Relaxed structures: K2AgVCl6

One point defect at a time was put into K2AgVCl6: Cl vacancy; K vacancy; Ag-on-K antisite. The perfect cell has 30 atoms. Its lattice was held, and the atoms relaxed.

K2AgVCl6 (P-3m1), spin-polarized, relaxed in PBEsol:
{"group": "P-3m1", "cell": {"a": 6.859, "c": 6.465}, "sites": [["Ag", "1a", 0, 0, 0], ["Cl", "6i", 0.1627, 0.3254, 0.7123], ["K", "2d", "1/3", "2/3", 0.3206], ["V", "1b", 0, 0, 0.5]]}

A neutral Cl vacancy in K2AgVCl6 (P-3m1), 30-atom cell, spin-polarized, relaxed in r2SCAN:
29
Lattice="-3.4737 -6.0166 6.5873 6.9474 0 6.5873 -3.4737 6.0166 6.5873" pbc="T T T"
V -0.041 0.046 3.322
Cl 1.769 -0.857 4.712
Cl -0.101 2.084 4.678
Cl -1.706 -0.974 4.785
Ag 0.102 0.163 6.583
Ag 6.836 0.11 6.675
K -3.283 -2.234 8.309
Cl -1.759 -5.083 8.447
Cl -0.123 -1.894 8.374
Cl -1.571 1.242 8.419
Cl 5.197 1.075 8.519
Cl -3.611 4.078 8.5
Cl 1.771 0.933 8.609
K -0.033 3.995 8.831
K 3.447 -1.878 8.851
V -0.062 0.03 9.857
K -3.312 2.21 11.026
K -0.387 -3.735 11.078
Cl -1.973 -0.808 11.095
Cl 3.856 -4.282 11.275
Cl 1.519 -1.17 11.294
K 3.429 1.594 11.254
Cl 2.488 4.646 11.297
Cl 0.055 1.953 11.432
Ag -0.239 0.029 13.102
Cl -0.326 -1.901 14.743
Cl 1.993 0.438 15.287
Cl -1.696 1.188 15.254
V -0.042 -0.018 16.248

A neutral Cl vacancy in K2AgVCl6 (P-3m1), 30-atom cell, spin-polarized, relaxed in PBEsol:
29
Lattice="-3.4294 -5.9398 6.4647 6.8587 0 6.4647 -3.4294 5.9398 6.4647" pbc="T T T"
V -0.019 0.047 3.262
Cl 1.766 -0.84 4.624
Cl -0.094 2.05 4.599
Cl -1.654 -0.979 4.703
Ag 0.115 0.14 6.467
K -3.271 -2.168 8.213
Cl -1.757 -4.977 8.285
Cl -0.115 -1.877 8.257
Cl -1.564 1.207 8.26
Cl -3.514 4.042 8.339
Cl 1.747 0.921 8.434
Cl 5.109 1.039 8.388
K -0.005 3.933 8.628
K 3.398 -1.872 8.676
V -0.062 0.032 9.689
K -3.29 2.168 10.823
K -0.35 -3.688 10.919
Cl -1.949 -0.804 10.926
Cl 3.756 -4.225 11.011
Cl 1.522 -1.14 11.1
K 3.379 1.564 11.093
Cl 2.462 4.603 11.095
Cl 0.048 1.932 11.21
Ag -0.212 0.029 12.877
Ag 3.275 -5.761 13.019
Cl -0.257 -1.933 14.458
Cl 1.951 0.515 14.915
Cl -1.751 1.104 14.923
V -0.05 -0.037 15.882

A neutral K vacancy in K2AgVCl6 (P-3m1), 30-atom cell, spin-polarized, relaxed in r2SCAN:
{"group": "R3", "cell": {"a": 12.033, "c": 19.762}, "sites": [["Ag", "9b", 0.0024, 0.6747, 0.3337], ["Cl", "9b", 0.0001, 0.5019, 0.4294], ["Cl", "9b", 0.008, 0.513, 0.7636], ["Cl", "9b", 0.0088, 0.8329, 0.9047], ["Cl", "9b", 0.1552, 0.667, 0.2375], ["Cl", "9b", 0.1644, 0.8198, 0.432], ["Cl", "9b", 0.1665, 0.6717, 0.9018], ["K", "3a", 0, 0, 0.1049], ["K", "3a", 0, 0, 0.7767], ["K", "9b", 0.0102, 0.3415, 0.2234], ["V", "9b", 0.004, 0.6702, 0.8333]]}

A neutral K vacancy in K2AgVCl6 (P-3m1), 30-atom cell, spin-polarized, relaxed in PBEsol:
{"group": "R3", "cell": {"a": 11.88, "c": 19.394}, "sites": [["Ag", "9b", 0.0035, 0.676, 0.3337], ["Cl", "9b", 0.0007, 0.5004, 0.4288], ["Cl", "9b", 0.0089, 0.5139, 0.763], ["Cl", "9b", 0.0102, 0.835, 0.9052], ["Cl", "9b", 0.1547, 0.6671, 0.2376], ["Cl", "9b", 0.1651, 0.8202, 0.4318], ["Cl", "9b", 0.1686, 0.6738, 0.9025], ["K", "3a", 0, 0, 0.103], ["K", "3a", 0, 0, 0.7754], ["K", "9b", 0.0107, 0.3417, 0.2246], ["V", "9b", 0, 0.6606, 0.5]]}

A neutral Ag-on-K antisite in K2AgVCl6 (P-3m1), 30-atom cell, spin-polarized, relaxed in r2SCAN:
{"group": "R3", "cell": {"a": 12.033, "c": 19.762}, "sites": [["Ag", "3a", 0, 0, 0.4766], ["Ag", "9b", 0.0016, 0.6855, 0.3331], ["Cl", "9b", 0.0311, 0.8396, 0.9038], ["Cl", "9b", 0.0389, 0.8427, 0.2306], ["Cl", "9b", 0.0437, 0.851, 0.5742], ["Cl", "9b", 0.1637, 0.7942, 0.7585], ["Cl", "9b", 0.1845, 0.372, 0.4301], ["Cl", "9b", 0.196, 0.787, 0.0983], ["K", "3a", 0, 0, 0.1082], ["K", "3a", 0, 0, 0.7794], ["K", "9b", 0.0007, 0.3406, 0.5512], ["V", "9b", 0.0062, 0.6591, 0.1655]]}

A neutral Ag-on-K antisite in K2AgVCl6 (P-3m1), 30-atom cell, spin-polarized, relaxed in PBEsol:
{"group": "R3", "cell": {"a": 11.88, "c": 19.394}, "sites": [["Ag", "3a", 0, 0, 0.4795], ["Ag", "9b", 0.0006, 0.6855, 0.3331], ["Cl", "9b", 0.029, 0.8395, 0.9037], ["Cl", "9b", 0.0402, 0.8428, 0.2308], ["Cl", "9b", 0.0433, 0.8515, 0.5752], ["Cl", "9b", 0.1629, 0.7947, 0.7581], ["Cl", "9b", 0.183, 0.3711, 0.4291], ["Cl", "9b", 0.1977, 0.7841, 0.0982], ["K", "3a", 0, 0, 0.1074], ["K", "3a", 0, 0, 0.7757], ["K", "9b", 0.0022, 0.3412, 0.5522], ["V", "9b", 0.0068, 0.6585, 0.1655]]}
